Relaxed crystal structures

Li2Au2Si (C2/m), relaxed in r2SCAN:
{"group": "C2/m", "cell": {"a": 14.698, "b": 4.444, "c": 4.771, "beta": 95.96}, "sites": [["Li", "4i", 0.0466, 0, 0.2561], ["Li", "4i", 0.2422, 0, 0.3131], ["Au", "4i", 0.1368, 0, 0.776], ["Au", "4i", 0.3487, 0, 0.8527], ["Si", "4i", 0.4202, 0, 0.4077]]}

LiCu3Si (R3m), relaxed in r2SCAN:
{"group": "R3m", "cell": {"a": 4.026, "c": 12.442}, "sites": [["Si", "3a", 0, 0, 0], ["Cu", "3a", 0, 0, 0.19], ["Cu", "3a", 0, 0, 0.3868], ["Cu", "3a", 0, 0, 0.5958], ["Li", "3a", 0, 0, 0.795]]}

LiCu3Si (Cmcm), relaxed in r2SCAN:
{"group": "Cmcm", "cell": {"a": 4.083, "b": 13.876, "c": 4.07}, "sites": [["Li", "4c", 0, 0.6506, 0.25], ["Si", "4c", 0, 0.8526, 0.25], ["Cu", "4c", 0, 0.0507, 0.25], ["Cu", "4c", 0, 0.2494, 0.25], ["Cu", "4c", 0, 0.4462, 0.25]]}

LiCu3Si (Fm-3m), relaxed in r2SCAN:
{"group": "Fm-3m", "cell": {"a": 11.442}, "sites": [["Li", "24e", 0.2224, 0, 0], ["Si", "24d", 0, 0.25, 0.25], ["Cu", "32f", 0.164, 0.164, 0.164], ["Cu", "32f", 0.3782, 0.3782, 0.3782], ["Cu", "4a", 0, 0, 0], ["Cu", "4b", 0.5, 0.5, 0.5]]}

LiCu3Si (P4/nmm), relaxed in r2SCAN:
{"group": "P4/nmm", "origin": 2, "cell": {"a": 4.021, "c": 14.276}, "sites": [["Li", "2c", 0.25, 0.25, 0.1], ["Si", "2c", 0.25, 0.25, 0.3018], ["Cu", "2c", 0.25, 0.25, 0.4973], ["Li", "2c", 0.25, 0.25, 0.7003], ["Si", "2c", 0.25, 0.25, 0.8996], ["Cu", "2a", 0.75, 0.25, 0], ["Cu", "4f", 0.75, 0.25, 0.2005], ["Cu", "4f", 0.75, 0.25, 0.3978]]}
